Relaxed surfaces of ScOF (P42/m)

Miller indices refer to the conventional cell with roughly a = 6.8 Å, c = 3.2 Å. A slab's termination, or an adsorbate's site, needn't be the most stable one. Unless it was free, the lattice is the bulk crystal's, which may come from another functional.

A (100) slab (8 F, 8 O and 8 Sc atoms), relaxed in r2SCAN+rVV10:
24
Lattice="3.2108 0 0 0 6.7882 0 0 0 27.7164" pbc="T T F"
F 0 1.744 7.442
F 1.605 3.761 8.581
O 1.605 6.329 8.629
Sc 1.605 1.575 8.744
Sc 0 5.187 8.95
O 0 1.713 10.035
O 0 5.021 10.885
Sc 0 1.548 11.993
Sc 1.605 5.165 12.114
O 1.605 0.352 12.234
F 1.605 3.013 12.233
F 0 4.961 13.536
F 0 1.828 14.18
F 1.605 3.776 15.483
O 1.605 6.436 15.482
Sc 1.605 1.624 15.602
Sc 0 5.24 15.724
O 0 1.767 16.831
O 0 5.075 17.682
Sc 0 1.601 18.766
Sc 1.605 5.214 18.972
O 1.605 0.459 19.088
F 1.605 3.027 19.135
F 0 5.045 20.275

A (201) slab (20 F, 20 O and 20 Sc atoms), relaxed in r2SCAN+rVV10:
60
Lattice="6.7882 0 0 0 9.3444 0 0 0 26.4822" pbc="T T F"
F 1.454 0.084 8.348
O 6.508 2.675 8.434
O 4.934 4.868 8.385
F 2.879 7.109 8.436
F 3.525 1.943 8.547
Sc 0.179 4.768 8.463
O 0.091 6.748 8.57
Sc 4.839 6.843 8.751
Sc 1.493 1.997 8.863
F 5.003 8.891 8.883
O 1.95 4.023 9
Sc 4.844 3.175 9.415
Sc 1.389 7.802 9.668
O 6.504 4.431 10.575
O 4.881 6.97 10.708
F 2.933 9.141 10.794
F 1.706 2.231 10.864
Sc 1.732 4.407 10.943
Sc 5.09 8.969 10.926
O 0.311 9.061 10.885
F 4.994 1.784 11.085
F 3.83 4.188 11.075
O 1.775 6.386 11.142
Sc 5.345 5.474 11.908
Sc 1.516 0.593 12.222
O 4.945 9.141 12.939
F 1.659 4.413 13.07
Sc 1.685 6.592 13.139
F 2.977 1.962 13.198
O 6.474 6.477 13.212
Sc 5.103 1.715 13.343
O 0.315 1.831 13.27
F 3.812 6.346 13.284
F 5.13 3.894 13.412
O 1.843 8.511 13.543
Sc 5.273 7.715 14.26
Sc 1.444 2.834 14.574
O 5.013 1.922 15.34
F 2.959 4.12 15.407
F 1.794 6.524 15.397
Sc 5.056 3.901 15.539
F 5.083 6.077 15.618
O 6.477 8.591 15.597
Sc 1.699 8.683 15.557
F 3.855 8.512 15.688
O 1.907 1.338 15.774
O 0.284 3.877 15.907
Sc 5.399 0.506 16.814
Sc 1.944 5.133 17.067
O 4.839 4.285 17.482
Sc 5.295 6.311 17.619
F 1.785 8.761 17.6
Sc 1.949 1.465 17.731
O 6.697 1.559 17.912
F 3.263 6.365 17.935
F 3.909 1.199 18.046
Sc 6.609 3.54 18.019
O 0.28 5.632 18.048
O 1.854 3.44 18.097
F 5.334 8.224 18.134

A (310) slab (20 F, 20 O and 20 Sc atoms), relaxed in r2SCAN+rVV10:
60
Lattice="3.2108 0 0 0 21.4663 0 0 0 30.3514" pbc="T T F"
F 0 18.042 7.456
Sc 1.605 18.056 8.798
O 1.605 16.122 9.256
F 0 11.405 9.616
O 0 18.641 9.907
F 1.605 13.685 10.039
Sc 0 15.134 9.972
Sc 1.605 11.668 10.908
O 1.605 9.708 11.457
F 1.605 20.542 11.589
F 0 4.953 11.714
O 0 15.626 11.827
Sc 0 19.232 11.819
Sc 0 8.718 12.109
O 0 12.238 12.067
F 1.605 7.24 12.166
O 1.605 18.081 12.429
Sc 1.605 16.211 12.949
Sc 1.605 5.207 12.987
O 1.605 3.294 13.607
F 1.605 14.171 13.748
F 0 20.056 13.864
O 0 9.154 13.999
Sc 0 12.725 13.975
O 0 5.79 14.173
Sc 0 2.319 14.313
F 1.605 0.838 14.382
F 0 16.424 14.371
O 1.605 11.642 14.558
Sc 1.605 9.748 15.103
Sc 1.605 20.304 15.248
O 1.605 18.411 15.794
Sc 0 6.267 16.038
F 1.605 7.749 15.969
F 0 13.628 15.981
O 0 2.796 16.178
Sc 0 17.328 16.376
O 0 20.899 16.352
F 0 9.996 16.488
F 1.605 15.882 16.604
O 1.605 5.292 16.744
Sc 1.605 3.38 17.365
Sc 1.605 13.842 17.402
O 1.605 11.972 17.922
F 1.605 1.347 18.186
Sc 0 21.335 18.242
O 0 17.815 18.285
Sc 0 10.821 18.533
O 0 14.427 18.525
F 0 3.633 18.637
F 1.605 9.51 18.762
O 1.605 20.345 18.895
Sc 1.605 18.385 19.443
F 1.605 16.367 20.312
O 0 11.411 20.444
Sc 0 14.919 20.38
F 0 18.648 20.735
O 1.605 13.931 21.095
Sc 1.605 11.997 21.553
F 0 12.011 22.896

A (130) slab (20 F, 20 O and 20 Sc atoms), relaxed in r2SCAN+rVV10:
60
Lattice="3.2108 0 0 0 21.4663 0 0 0 28.831" pbc="T T F"
F 1.605 17.158 7.359
F 0 0.44 7.822
Sc 0 18.22 8.175
O 1.605 19.457 8.397
Sc 1.605 21.361 9.013
F 1.605 2.055 9.521
F 0 6.95 9.987
O 0 17.388 9.983
Sc 0 3.276 10.331
O 0 21.183 10.319
O 1.605 4.465 10.386
Sc 1.605 6.353 11.155
Sc 1.605 17.345 11.2
F 1.605 8.444 11.777
O 1.605 19.147 11.888
O 0 2.532 12.135
F 0 13.434 12.073
Sc 0 20.39 12.083
O 0 6.04 12.415
F 0 16.546 12.409
Sc 0 9.707 12.546
O 1.605 10.913 12.483
F 1.605 0.186 12.804
Sc 1.605 12.785 13.222
Sc 1.605 2.287 13.342
F 1.605 14.833 13.947
O 1.605 4.095 14.136
Sc 0 5.327 14.235
F 0 19.855 14.214
O 0 9.032 14.349
O 0 12.434 14.482
F 0 1.611 14.617
Sc 0 16.139 14.596
O 1.605 17.371 14.695
F 1.605 6.633 14.884
Sc 1.605 19.179 15.489
Sc 1.605 8.681 15.609
F 1.605 21.281 16.027
O 1.605 10.554 16.348
Sc 0 11.76 16.285
F 0 4.92 16.422
O 0 15.426 16.416
Sc 0 1.076 16.748
O 0 18.934 16.696
F 0 8.032 16.758
O 1.605 2.319 16.943
F 1.605 13.022 17.054
Sc 1.605 4.121 17.631
Sc 1.605 15.113 17.676
O 1.605 17.001 18.445
O 0 0.283 18.512
Sc 0 18.19 18.5
O 0 4.078 18.848
F 0 14.516 18.844
F 1.605 19.411 19.31
Sc 1.605 0.106 19.818
O 1.605 2.009 20.434
Sc 0 3.247 20.655
F 0 21.026 21.009
F 1.605 4.308 21.472

A (110) slab (12 F, 12 O and 12 Sc atoms), relaxed in r2SCAN+rVV10:
36
Lattice="3.2108 0 0 0 9.6 0 0 0 31.3253" pbc="T T F"
F 0 8.91 7.393
Sc 1.605 9.503 8.597
O 0 0.914 9.339
O 1.605 7.949 9.845
F 1.605 3.363 10.012
Sc 0 2.287 10.8
Sc 0 7.362 10.907
F 1.605 6.101 11.643
O 1.605 1.499 11.836
F 0 3.903 12.283
O 0 8.618 12.364
Sc 1.605 0.038 13.104
Sc 1.605 4.797 13.408
O 0 5.807 14.092
F 0 0.879 14.287
O 1.605 3.305 14.73
F 1.605 8.23 14.78
Sc 0 2.549 15.67
Sc 0 7.051 15.655
F 1.605 1.37 16.545
O 1.605 6.295 16.596
F 0 8.721 17.038
O 0 3.793 17.233
Sc 1.605 4.803 17.917
Sc 1.605 9.562 18.222
O 0 0.982 18.961
F 0 5.697 19.042
O 1.605 8.101 19.489
F 1.605 3.499 19.682
Sc 0 2.238 20.419
Sc 0 7.313 20.525
F 1.605 6.237 21.313
O 1.605 1.651 21.48
O 0 8.686 21.987
Sc 1.605 0.097 22.728
F 0 0.69 23.932

A (230) slab (24 F, 24 O and 24 Sc atoms), relaxed in r2SCAN+rVV10:
72
Lattice="3.2108 0 0 0 24.4753 0 0 0 30.6729" pbc="T T F"
F 1.605 19.252 7.412
Sc 0 20.073 8.472
O 1.605 21.213 9
F 0 23.729 9.061
F 1.605 9.93 9.318
O 0 18.812 10.011
Sc 1.605 22.899 10.077
Sc 0 10.789 10.348
O 1.605 11.95 10.826
F 1.605 0.388 11.111
F 0 14.493 11.053
Sc 1.605 18.467 11.179
O 0 22.401 11.296
O 0 9.554 11.911
Sc 1.605 13.566 12.009
Sc 0 1.369 12.197
F 0 17.406 12.158
O 1.605 20.038 12.299
O 1.605 2.517 12.529
F 0 5.048 12.82
Sc 0 21.188 12.803
Sc 1.605 9.148 13.057
O 0 12.957 13.162
F 1.605 15.381 13.227
O 0 0.2 13.757
Sc 1.605 4.121 13.778
F 1.605 22.231 13.815
F 0 8.021 13.974
Sc 0 16.468 14.173
O 1.605 10.645 14.271
O 1.605 17.637 14.58
Sc 0 11.832 14.728
F 0 20.149 14.741
O 0 3.481 14.892
Sc 1.605 24.126 14.864
F 1.605 5.95 14.975
F 1.605 12.877 15.698
O 0 15.346 15.781
Sc 1.605 19.177 15.809
Sc 0 6.995 15.945
F 0 23.154 15.932
O 1.605 1.19 16.093
O 1.605 8.182 16.402
Sc 0 2.359 16.5
F 0 10.806 16.699
Sc 1.605 14.706 16.894
O 0 18.627 16.915
F 1.605 21.071 16.858
F 1.605 3.446 17.446
O 0 5.87 17.511
Sc 1.605 9.679 17.616
F 0 13.779 17.853
Sc 0 22.114 17.87
O 1.605 16.31 18.144
O 1.605 23.264 18.374
F 0 1.421 18.515
Sc 0 17.458 18.476
Sc 1.605 5.262 18.664
O 0 9.274 18.762
O 0 20.901 19.377
Sc 1.605 0.36 19.494
F 0 4.335 19.62
F 1.605 18.439 19.562
O 1.605 6.878 19.847
Sc 0 8.038 20.324
Sc 1.605 20.403 20.596
O 0 0.015 20.662
F 1.605 8.897 21.355
F 0 19.574 21.612
O 1.605 22.089 21.673
Sc 0 23.23 22.201
F 1.605 24.05 23.261

A (210) slab (16 F, 16 O and 16 Sc atoms), relaxed in r2SCAN+rVV10:
48
Lattice="3.2108 0 0 0 15.179 0 0 0 31.0199" pbc="T T F"
F 0 12.536 7.445
Sc 1.605 12.74 8.772
O 1.605 10.891 9.499
O 0 13.482 9.784
Sc 0 10.008 10.342
F 0 6.267 10.507
F 1.605 8.583 10.606
F 1.605 0.417 11.199
Sc 0 14.323 11.599
Sc 1.605 6.706 11.748
O 0 10.751 12.11
O 1.605 13.265 12.356
O 1.605 4.845 12.571
O 0 7.436 12.815
Sc 1.605 11.49 13.138
Sc 0 3.954 13.348
F 0 0.225 13.518
F 1.605 2.504 13.653
F 1.605 9.584 14.216
F 0 11.9 14.516
Sc 0 8.183 14.637
Sc 1.605 0.677 14.851
O 0 4.646 15.164
O 1.605 7.191 15.363
O 1.605 14.06 15.657
O 0 1.426 15.856
Sc 1.605 5.395 16.169
Sc 0 13.068 16.383
F 0 9.35 16.504
F 1.605 11.667 16.804
F 1.605 3.568 17.367
F 0 5.846 17.502
Sc 0 2.118 17.672
Sc 1.605 9.761 17.882
O 0 13.814 18.205
O 1.605 1.227 18.449
O 1.605 7.986 18.664
O 0 10.499 18.91
Sc 1.605 14.544 19.272
Sc 0 6.927 19.421
F 1.605 5.654 19.821
F 1.605 12.668 20.414
F 0 14.984 20.513
Sc 0 11.243 20.678
O 0 7.769 21.236
O 1.605 10.36 21.521
Sc 1.605 8.511 22.248
F 0 8.715 23.575

A (120) slab (16 F, 16 O and 16 Sc atoms), relaxed in r2SCAN+rVV10:
48
Lattice="3.2108 0 0 0 15.179 0 0 0 29.9448" pbc="T T F"
F 1.605 10.374 7.391
Sc 0 11.313 8.347
F 0 15.014 8.512
O 1.605 12.507 8.736
Sc 1.605 14.306 9.615
O 0 10.235 10.021
F 1.605 1.195 10.42
O 0 13.944 10.88
Sc 1.605 10.021 11.218
Sc 0 2.305 11.378
O 1.605 3.482 11.571
F 0 6.025 11.566
O 1.605 11.711 12.149
F 0 9.062 12.305
Sc 0 12.912 12.516
Sc 1.605 5.224 12.631
O 0 1.318 13.063
F 1.605 14.068 13.401
F 1.605 7.158 13.615
O 0 4.697 13.804
Sc 1.605 0.894 14.221
Sc 0 8.372 14.417
F 0 12.097 14.555
O 1.605 9.579 14.673
O 1.605 2.564 15.272
F 0 0.047 15.39
Sc 0 3.772 15.528
Sc 1.605 11.249 15.724
O 0 7.446 16.14
F 1.605 4.985 16.33
F 1.605 13.254 16.544
O 0 10.825 16.882
Sc 1.605 6.919 17.314
Sc 0 14.41 17.429
F 0 3.081 17.64
O 1.605 0.432 17.795
F 0 6.118 18.379
O 1.605 8.661 18.374
Sc 0 9.838 18.567
Sc 1.605 2.123 18.727
O 0 13.378 19.064
F 1.605 10.948 19.525
O 0 1.908 19.924
Sc 1.605 13.016 20.33
O 1.605 14.815 21.209
F 0 12.308 21.433
Sc 0 0.831 21.598
F 1.605 1.77 22.554
